Relaxed structures: P-3m1 BaMg2P2(0001) on I4/mmm Ba4Sb2O(001)

5 cells of BaMg2P2(0001) on 3 of Ba4Sb2O(001), with [1-100] along [1-10]; the film is strained by +2.4% and −1.4% in the plane and −0.2% along its normal. The learned potential PET-MAD placed the film on the substrate, for up to three pairs of terminations. DFT then relaxed up to 6 Å on each side of the interface, with the rest of the substrate held and the rest of the film rigid, and the same atoms of each slab alone.

The interface (51 Ba, 30 Mg, 9 O, 30 P and 18 Sb atoms), relaxed in r2SCAN+rVV10:
138
Lattice="5.2513 5.2513 0 -10.5025 5.2513 0 0 0 61.44" pbc="T T F"
Ba 0 0.003 6.96
Ba -5.252 5.254 6.96
Ba 0 5.254 6.96
Sb -2.625 2.626 7.527
Sb 2.627 2.626 7.527
Sb -2.625 7.878 7.527
O -10.497 5.254 9.595
O -5.246 5.254 9.595
O 0.005 5.254 9.595
Ba -5.248 2.629 9.947
Ba 0.003 2.629 9.947
Ba -7.879 5.251 9.944
Ba -2.628 5.251 9.944
Ba 2.623 5.251 9.944
Ba -5.248 7.88 9.947
Sb -2.626 2.626 12.581
Sb 2.626 2.626 12.581
Sb -2.626 7.877 12.581
Ba 0 0 13.181
Ba -5.251 5.251 13.181
Ba 0 5.251 13.181
Ba -2.626 2.626 16.08
Ba 2.626 2.626 16.08
Ba -2.626 7.877 16.08
Sb 0 0 16.68
Sb -5.251 5.251 16.68
Sb 0 5.251 16.68
Ba -5.251 2.626 19.188
O -2.626 2.626 19.188
Ba 0 2.626 19.188
O 2.626 2.626 19.188
Ba -7.877 5.251 19.188
Ba -2.626 5.251 19.188
Ba 2.626 5.251 19.188
Ba -5.251 7.877 19.188
O -2.626 7.877 19.188
Sb 0 0 21.697
Sb -5.251 5.251 21.697
Sb 0 5.251 21.697
Ba -2.626 2.626 22.296
Ba 2.626 2.626 22.296
Ba -2.626 7.877 22.296
Ba 0 0 25.195
Ba -5.251 5.251 25.195
Ba 0 5.251 25.195
Sb -2.626 2.626 25.795
Sb 2.626 2.626 25.795
Sb -2.626 7.877 25.795
O -10.496 5.256 27.889
Ba -5.251 2.629 28.258
Ba -0.012 2.583 28.337
Ba -7.918 5.236 28.341
Ba 2.665 5.236 28.322
Ba -2.619 5.25 28.26
Ba -5.266 7.915 28.323
O -5.251 5.253 28.516
O 0.004 5.25 28.513
Sb -2.635 2.611 30.766
Sb 2.59 2.592 30.777
Sb -2.637 7.862 30.767
Ba -5.128 5.21 31.295
Ba -0.037 5.37 31.295
Ba 0.145 0.148 32.192
Mg -7.329 8.412 33.418
Mg -3.325 2.665 33.566
Mg -2.577 7.166 33.566
Mg 0.498 3.759 34.271
Mg -6.735 5.736 34.274
P 2.358 5.438 34.43
P -5.054 7.595 34.43
P -5.923 3.412 34.49
P -1.826 4.569 34.49
P -9.033 6.71 34.745
Ba -4.17 5.175 36.611
Ba -0.064 6.321 36.612
Ba -1.163 1.963 36.662
Ba -3.278 9.327 36.662
Ba -7.354 8.388 36.84
P -3.534 2.756 38.786
P 0.667 3.806 38.786
P -6.685 5.907 38.786
P -2.484 6.957 38.786
P -5.634 10.108 38.786
Mg -5.971 3.469 39.546
Mg -1.77 4.519 39.546
Mg 2.431 5.569 39.546
Mg -9.122 6.62 39.546
Mg -4.921 7.67 39.546
Mg -3.545 2.743 41.399
Mg 0.656 3.793 41.399
Mg -6.695 5.893 41.399
Mg -2.494 6.944 41.399
Mg -5.645 10.095 41.399
P -5.981 3.457 42.161
P -1.78 4.508 42.161
P 2.421 5.558 42.161
P -9.132 6.608 42.161
P -4.931 7.658 42.161
Ba -1.082 2.056 44.257
Ba -4.233 5.207 44.257
Ba -0.032 6.257 44.257
Ba -7.384 8.357 44.257
Ba -3.183 9.408 44.257
P -3.534 2.756 46.352
P 0.667 3.806 46.352
P -6.685 5.907 46.352
P -2.484 6.957 46.352
P -5.634 10.108 46.352
Mg -5.971 3.469 47.112
Mg -1.77 4.519 47.112
Mg 2.431 5.569 47.112
Mg -9.122 6.62 47.112
Mg -4.921 7.67 47.112
Mg -3.545 2.743 48.966
Mg 0.656 3.793 48.966
Mg -6.695 5.893 48.966
Mg -2.494 6.944 48.966
Mg -5.645 10.095 48.966
P -5.981 3.457 49.727
P -1.78 4.508 49.727
P 2.421 5.558 49.727
P -9.132 6.608 49.727
P -4.931 7.658 49.727
Ba -1.072 2.067 51.804
Ba -4.223 5.217 51.804
Ba -0.022 6.268 51.804
Ba -7.373 8.368 51.804
Ba -3.172 9.418 51.804
P -3.524 2.765 53.973
P 0.677 3.815 53.973
P -6.675 5.916 53.973
P -2.474 6.966 53.973
P -5.625 10.117 53.973
Mg -5.962 3.48 54.521
Mg -1.761 4.531 54.521
Mg 2.44 5.581 54.521
Mg -9.113 6.631 54.521
Mg -4.912 7.681 54.521

The strained slab of P-3m1 BaMg2P2(0001) alone (15 Ba, 30 Mg and 30 P atoms), relaxed in r2SCAN+rVV10:
75
Lattice="5.2513 5.2513 0 -10.5025 5.2513 0 0 0 33.6" pbc="T T F"
Mg -3.569 2.721 6.514
Mg 0.632 3.771 6.514
Mg -6.72 5.872 6.514
Mg -2.519 6.922 6.514
Mg -5.67 10.073 6.514
P -6.007 3.434 7.075
P -1.806 4.484 7.075
P 2.395 5.534 7.075
P -9.158 6.585 7.075
P -4.957 7.635 7.075
Ba -1.104 2.035 9.236
Ba -4.255 5.185 9.236
Ba -0.054 6.236 9.236
Ba -7.405 8.336 9.236
Ba -3.204 9.386 9.236
P -3.543 2.745 11.332
P 0.658 3.795 11.332
P -6.694 5.896 11.332
P -2.493 6.946 11.332
P -5.644 10.097 11.332
Mg -5.981 3.458 12.092
Mg -1.78 4.508 12.092
Mg 2.421 5.558 12.092
Mg -9.132 6.609 12.092
Mg -4.931 7.659 12.092
Mg -3.554 2.732 13.945
Mg 0.647 3.782 13.945
Mg -6.705 5.883 13.945
Mg -2.504 6.933 13.945
Mg -5.655 10.084 13.945
P -5.991 3.446 14.707
P -1.79 4.497 14.707
P 2.411 5.547 14.707
P -9.142 6.597 14.707
P -4.941 7.647 14.707
Ba -1.092 2.045 16.804
Ba -4.243 5.196 16.804
Ba -0.042 6.246 16.804
Ba -7.393 8.347 16.804
Ba -3.192 9.397 16.804
P -3.543 2.745 18.898
P 0.658 3.795 18.898
P -6.694 5.896 18.898
P -2.493 6.946 18.898
P -5.644 10.097 18.898
Mg -5.981 3.458 19.659
Mg -1.78 4.508 19.659
Mg 2.421 5.558 19.659
Mg -9.132 6.609 19.659
Mg -4.931 7.659 19.659
Mg -3.554 2.732 21.512
Mg 0.647 3.782 21.512
Mg -6.705 5.883 21.512
Mg -2.504 6.933 21.512
Mg -5.655 10.084 21.512
P -5.991 3.446 22.273
P -1.79 4.497 22.273
P 2.411 5.547 22.273
P -9.142 6.597 22.273
P -4.941 7.647 22.273
Ba -1.082 2.056 24.351
Ba -4.232 5.206 24.351
Ba -0.031 6.257 24.351
Ba -7.383 8.357 24.351
Ba -3.182 9.407 24.351
P -3.534 2.754 26.52
P 0.667 3.804 26.52
P -6.685 5.905 26.52
P -2.484 6.955 26.52
P -5.634 10.106 26.52
Mg -5.971 3.469 27.067
Mg -1.77 4.52 27.067
Mg 2.43 5.57 27.067
Mg -9.122 6.62 27.067
Mg -4.921 7.67 27.067
